Relaxed structures: Pnma Sr2Si(001) on Cmcm Ta3N5(001)

2 cells of Sr2Si(001) on 4 of Ta3N5(001), with [100] along [100]; the film is strained by +0.0% and −4.2% in the plane and +1.5% along its normal. The learned potential PET-MAD placed the film on the substrate, for up to three pairs of terminations. DFT then relaxed up to 6 Å on each side of the interface, with the rest of the substrate held and the rest of the film rigid, and the same atoms of each slab alone.

The interface (100 N, 20 Si, 40 Sr and 60 Ta atoms), relaxed in r2SCAN+rVV10:
220
Lattice="-7.7481 0 0 0 -10.2404 0 0 0 64" pbc="T T F"
N -5.814 -8.221 7.668
N -1.94 -8.221 7.668
N -3.877 -3.101 7.668
N -0.003 -3.101 7.668
Ta -3.877 -8.779 7.934
Ta -0.003 -8.779 7.934
Ta -5.814 -3.659 7.934
Ta -1.94 -3.659 7.934
N -5.813 -5.424 8.39
N -1.939 -5.424 8.39
N -3.876 -0.303 8.39
N -0.002 -0.303 8.39
Ta -5.812 -7 9.493
Ta -1.938 -7 9.493
Ta -3.875 -1.879 9.493
Ta -0.001 -1.879 9.493
N -3.875 -7.733 9.603
N -0.001 -7.733 9.603
N -5.812 -2.613 9.603
N -1.938 -2.613 9.603
N -5.809 -5.583 11.001
N -1.935 -5.583 11.001
N -7.746 -0.463 11.001
N -3.873 -0.463 11.001
N -5.812 -8.254 11.405
N -1.938 -8.254 11.405
N -3.875 -3.133 11.405
N -0.001 -3.133 11.405
Ta -7.745 -8.86 11.602
Ta -3.872 -8.86 11.602
Ta -5.809 -3.74 11.602
Ta -1.935 -3.74 11.602
Ta -5.811 -6.489 12.815
Ta -1.937 -6.489 12.815
Ta -3.874 -1.369 12.815
Ta 0 -1.369 12.815
N -3.874 -7.083 12.955
N 0 -7.083 12.955
N -5.811 -1.963 12.955
N -1.937 -1.963 12.955
N -3.874 -9.759 13.422
N 0 -9.759 13.422
N -5.811 -4.639 13.422
N -1.937 -4.639 13.422
Ta -3.874 -8.224 14.766
Ta 0 -8.224 14.766
N -5.811 -7.547 14.766
N -1.937 -7.547 14.766
Ta -5.811 -3.104 14.766
Ta -1.937 -3.104 14.766
N -3.874 -2.426 14.766
N 0 -2.426 14.766
N -3.874 -9.759 16.11
N 0 -9.759 16.11
N -5.811 -4.639 16.11
N -1.937 -4.639 16.11
N -3.874 -7.083 16.578
N 0 -7.083 16.578
N -5.811 -1.963 16.578
N -1.937 -1.963 16.578
Ta -5.811 -6.489 16.718
Ta -1.937 -6.489 16.718
Ta -3.874 -1.369 16.718
Ta 0 -1.369 16.718
Ta -3.874 -8.872 17.951
Ta 0 -8.872 17.951
Ta -5.811 -3.752 17.951
Ta -1.937 -3.752 17.951
N -5.811 -8.278 18.091
N -1.937 -8.278 18.091
N -3.874 -3.158 18.091
N 0 -3.158 18.091
N -5.811 -5.602 18.558
N -1.937 -5.602 18.558
N -3.874 -0.482 18.558
N 0 -0.482 18.558
N -3.874 -7.814 19.902
N 0 -7.814 19.902
Ta -5.811 -7.136 19.902
Ta -1.937 -7.136 19.902
N -5.811 -2.694 19.902
N -1.937 -2.694 19.902
Ta -3.874 -2.016 19.902
Ta 0 -2.016 19.902
N -5.811 -5.602 21.246
N -1.937 -5.602 21.246
N -3.874 -0.482 21.246
N 0 -0.482 21.246
N -5.811 -8.278 21.714
N -1.937 -8.278 21.714
N -3.874 -3.158 21.714
N 0 -3.158 21.714
Ta -3.874 -8.872 21.854
Ta 0 -8.872 21.854
Ta -5.811 -3.752 21.854
Ta -1.937 -3.752 21.854
Ta -5.811 -6.489 23.087
Ta -1.937 -6.489 23.087
Ta -3.874 -1.369 23.087
Ta 0 -1.369 23.087
N -3.874 -7.083 23.227
N 0 -7.083 23.227
N -5.811 -1.963 23.227
N -1.937 -1.963 23.227
N -3.874 -9.759 23.695
N 0 -9.759 23.695
N -5.811 -4.639 23.695
N -1.937 -4.639 23.695
Ta -3.874 -8.224 25.038
Ta 0 -8.224 25.038
N -5.811 -7.547 25.038
N -1.937 -7.547 25.038
Ta -5.811 -3.104 25.038
Ta -1.937 -3.104 25.038
N -3.874 -2.426 25.038
N 0 -2.426 25.038
N -3.874 -9.759 26.382
N 0 -9.759 26.382
N -5.811 -4.639 26.382
N -1.937 -4.639 26.382
N -3.874 -7.083 26.85
N 0 -7.083 26.85
N -5.811 -1.963 26.85
N -1.937 -1.963 26.85
Ta -5.811 -6.489 26.99
Ta -1.937 -6.489 26.99
Ta -3.874 -1.369 26.99
Ta 0 -1.369 26.99
Ta -3.865 -8.778 28.129
Ta -0.009 -8.886 28.213
Ta -5.811 -3.731 28.207
Ta -1.924 -3.729 28.211
N -5.838 -8.279 28.293
N -1.917 -8.274 28.289
N -7.743 -3.17 28.316
N -3.873 -3.058 28.363
N -5.807 -5.588 28.832
N -7.738 -0.504 28.849
N -1.933 -5.578 28.868
N -3.876 -0.307 29.145
N -3.873 -7.594 29.905
N -1.91 -2.701 30.139
N -0.017 -7.798 30.158
Ta -5.831 -7.112 30.164
Ta -1.95 -7.098 30.244
N -5.834 -2.836 30.18
Ta -7.737 -2.037 30.254
Ta -3.892 -2.228 30.419
Ta -3.881 -9.456 30.977
N -5.63 -8.762 31.605
N -7.723 -0.623 31.638
N -2.133 -8.824 31.654
N -5.906 -5.913 31.726
N -1.9 -5.947 31.805
Ta -1.886 -4.071 31.768
Ta -7.715 -9.02 31.863
Ta -5.852 -4.078 31.906
N -3.946 -0.923 31.857
N -3.854 -3.638 32.003
N -7.737 -3.298 31.994
Sr -5.847 -1.054 33.44
Sr -2.056 -0.649 33.367
Sr -5.046 -7.285 33.63
Si -0.293 -3.503 33.874
Sr -1.392 -6.544 34.253
Si -7.536 -8.957 34.446
Sr -3.505 -3.686 34.656
Si -3.832 -1.004 36.159
Sr -0.575 -1.214 36.257
Si -3.799 -6.215 36.351
Sr -6.386 -4.427 36.771
Sr -5.811 -8.761 37.029
Sr -2.013 -8.621 38.036
Sr -2.144 -3.91 38.373
Si -0.018 -6.297 39.117
Si -0.018 -1.177 39.117
Sr -4.594 -6.318 39.356
Sr -4.594 -1.198 39.356
Sr -7.038 -8.856 40.872
Sr -7.038 -3.736 40.872
Si -3.864 -8.879 41.108
Si -3.864 -3.759 41.108
Sr -1.82 -6.295 41.842
Sr -1.82 -1.175 41.842
Sr -5.693 -6.291 43.239
Sr -5.693 -1.171 43.239
Si -7.737 -8.877 43.973
Si -7.737 -3.757 43.973
Sr -3.16 -8.861 44.206
Sr -3.16 -3.741 44.206
Sr -0.72 -6.321 45.727
Sr -0.72 -1.201 45.727
Si -3.896 -6.301 45.96
Si -3.896 -1.181 45.96
Sr -5.94 -8.883 46.697
Sr -5.94 -3.763 46.697
Sr -2.066 -8.881 48.092
Sr -2.066 -3.761 48.092
Si -0.018 -6.297 48.824
Si -0.018 -1.177 48.824
Sr -4.594 -6.318 49.063
Sr -4.594 -1.198 49.063
Sr -7.038 -8.856 50.579
Sr -7.038 -3.736 50.579
Si -3.864 -8.879 50.815
Si -3.864 -3.759 50.815
Sr -1.859 -6.304 51.568
Sr -1.859 -1.184 51.568
Sr -5.772 -6.295 52.961
Sr -5.772 -1.175 52.961
Si -7.699 -8.862 53.784
Si -7.699 -3.741 53.784
Sr -3.092 -8.861 53.865
Sr -3.092 -3.74 53.865
Si -3.982 -6.299 55.487
Si -3.982 -1.179 55.487
Sr -0.895 -6.3 55.591
Sr -0.895 -1.18 55.591
Sr -5.529 -8.86 56.327
Sr -5.529 -3.74 56.327

The strained slab of Pnma Sr2Si(001) alone (20 Si and 40 Sr atoms), relaxed in r2SCAN+rVV10:
60
Lattice="-7.7481 0 0 0 -10.2404 0 0 0 35.84" pbc="T T F"
Sr -6.086 -6.329 6.537
Sr -6.087 -1.208 6.537
Sr -2.985 -8.891 7.329
Sr -2.985 -3.769 7.329
Si -7.613 -8.888 7.385
Si -7.613 -3.767 7.384
Sr -0.758 -6.326 9.027
Sr -0.756 -1.206 9.028
Si -3.909 -6.331 9.113
Si -3.909 -1.211 9.114
Sr -5.843 -8.891 9.935
Sr -5.843 -3.772 9.934
Sr -2.011 -8.878 11.341
Sr -2.01 -3.757 11.341
Si -7.74 -6.306 12.071
Si -7.74 -1.186 12.071
Sr -4.568 -6.327 12.31
Sr -4.568 -1.207 12.31
Sr -7.012 -8.865 13.827
Sr -7.012 -3.745 13.827
Si -3.838 -8.888 14.062
Si -3.838 -3.768 14.062
Sr -1.795 -6.304 14.796
Sr -1.795 -1.183 14.796
Sr -5.667 -6.3 16.193
Sr -5.667 -1.18 16.193
Si -7.711 -8.886 16.927
Si -7.711 -3.766 16.927
Sr -3.134 -8.87 17.16
Sr -3.134 -3.75 17.16
Sr -0.694 -6.33 18.681
Sr -0.694 -1.21 18.681
Si -3.87 -6.311 18.915
Si -3.87 -1.19 18.915
Sr -5.914 -8.892 19.652
Sr -5.914 -3.772 19.652
Sr -2.04 -8.89 21.046
Sr -2.04 -3.77 21.046
Si -7.74 -6.306 21.778
Si -7.74 -1.186 21.778
Sr -4.568 -6.327 22.017
Sr -4.568 -1.207 22.017
Sr -7.012 -8.865 23.534
Sr -7.012 -3.745 23.534
Si -3.838 -8.888 23.77
Si -3.838 -3.768 23.77
Sr -1.833 -6.313 24.523
Sr -1.833 -1.193 24.523
Sr -5.746 -6.304 25.916
Sr -5.746 -1.184 25.916
Si -7.673 -8.871 26.738
Si -7.673 -3.75 26.738
Sr -3.066 -8.87 26.82
Sr -3.066 -3.749 26.82
Si -3.956 -6.308 28.441
Si -3.956 -1.188 28.441
Sr -0.869 -6.309 28.545
Sr -0.869 -1.189 28.545
Sr -5.504 -8.869 29.282
Sr -5.504 -3.749 29.282
